Relaxed structures: Ge/In0.375Ga0.625As0.875P0.125 on GaAs(110)

Each layer is strained to the substrate's lattice, and an alloy is one quasirandom cell.

A superlattice of the two layers (As28Ga20Ge64In12P4), relaxed in r2SCAN:
128
Lattice="7.9917 0 0 0 11.302 0 0 0 32.6033" pbc="T T T"
Ge 2.007 4.286 0.919
Ge 5.992 9.937 0.902
Ge 4.016 0.081 1.006
Ge 7.968 0.082 1.044
Ge 5.984 4.27 0.968
Ge 4.007 5.68 1.002
Ge 7.979 5.672 0.985
Ge 1.996 10.026 1.052
Ge 0.001 7.176 2.937
Ge 3.994 7.19 2.947
Ge 4.006 1.537 2.973
Ge 7.979 1.532 3.004
Ge 1.995 2.934 2.962
Ge 5.994 2.944 3.009
Ge 1.994 8.601 3.015
Ge 5.997 8.596 2.953
Ge 0.003 5.765 4.948
Ge 0 0.101 4.984
Ge 3.995 0.099 4.958
Ge 1.998 4.345 4.967
Ge 5.992 4.362 4.99
Ge 3.992 5.767 4.955
Ge 1.997 9.989 5.014
Ge 5.995 9.988 4.974
Ge 3.998 1.521 6.952
Ge 7.989 1.526 6.97
Ge 2 2.937 6.976
Ge 5.992 2.941 6.983
Ge 0.002 7.168 6.957
Ge 3.994 7.165 6.972
Ge 1.999 8.579 7
Ge 5.993 8.578 6.98
Ge 3.998 0.108 8.949
Ge 7.99 0.107 8.958
Ge 1.998 4.344 8.988
Ge 5.994 4.344 8.988
Ge -0.001 5.758 8.957
Ge 3.997 5.759 8.981
Ge 1.999 10.001 8.982
Ge 5.994 9.993 8.985
Ge 3.999 1.519 10.941
Ge 7.991 1.509 10.953
Ge 1.997 2.924 10.993
Ge 5.997 2.926 10.986
Ge 0.003 7.175 10.95
Ge 3.994 7.179 10.982
Ge 1.997 8.591 10.977
Ge 5.996 8.589 11.004
Ge 3.996 0.118 12.933
Ge 0.003 5.762 12.939
Ge 0.003 0.115 12.954
Ge 2.001 4.356 12.993
Ge 5.992 4.372 12.968
Ge 3.994 5.763 12.98
Ge 2.007 10.007 12.972
Ge 5.987 10.008 13.02
Ge 4.006 1.499 14.929
Ge 7.982 1.526 14.935
Ge 5.98 2.907 14.923
Ge 0.004 7.136 14.94
Ge 2.02 8.488 14.889
Ge 2.013 2.9 14.973
Ge 5.976 8.489 14.97
Ge 3.996 7.061 15.051
As 1.995 9.705 16.972
In 4.027 11.289 17.027
In 7.955 11.283 16.993
As 2.09 4.139 17.11
As 5.905 4.119 17.057
Ga 4.013 5.637 17.07
In 7.979 5.667 17.077
As 5.992 9.607 17.156
As -0.001 1.475 19.106
Ga 5.964 2.784 19.126
In 2.03 8.251 19.119
As 4.01 1.362 19.237
Ga 2.039 2.785 19.173
P 4.083 6.791 19.161
Ga 5.951 8.22 19.202
P 7.896 6.91 19.286
As 2.095 9.87 21.127
As 5.994 4.12 21.175
As 1.998 4.182 21.197
Ga 4.029 5.527 21.171
Ga 7.956 5.538 21.182
As 5.883 9.68 21.198
Ga 4.041 11.254 21.207
In 7.934 11.261 21.193
As 4.013 1.362 23.194
Ga 2.038 2.801 23.245
Ga 5.966 2.795 23.237
As 7.903 6.909 23.183
Ga 5.95 8.316 23.245
In 2.034 8.352 23.2
As 7.987 1.475 23.288
As 4.079 6.796 23.278
As 5.901 4.032 25.35
As 2.102 4.081 25.355
Ga 4.033 5.53 25.396
In 7.969 5.559 25.413
As 5.987 9.55 25.362
As 1.991 9.731 25.356
In 4.041 11.248 25.388
In 7.934 11.247 25.377
As 7.989 1.487 27.448
Ga 2.04 2.796 27.445
Ga 5.969 2.793 27.448
P 4.087 6.798 27.416
Ga 5.953 8.235 27.441
In 2.03 8.258 27.458
As 4.017 1.376 27.565
P 7.894 6.912 27.566
Ga 4.033 5.535 29.435
As 5.892 9.673 29.439
As 5.996 4.117 29.491
As 1.996 4.185 29.465
Ga 7.953 5.549 29.485
As 2.094 9.857 29.471
Ga 4.041 11.242 29.531
In 7.939 11.25 29.518
As 4.007 1.386 31.528
Ga 2.023 2.852 31.547
As 4.078 6.917 31.493
As 7.904 6.95 31.504
As 7.99 1.464 31.635
Ga 5.975 2.848 31.596
Ga 5.972 8.437 31.557
In 2.011 8.459 31.627
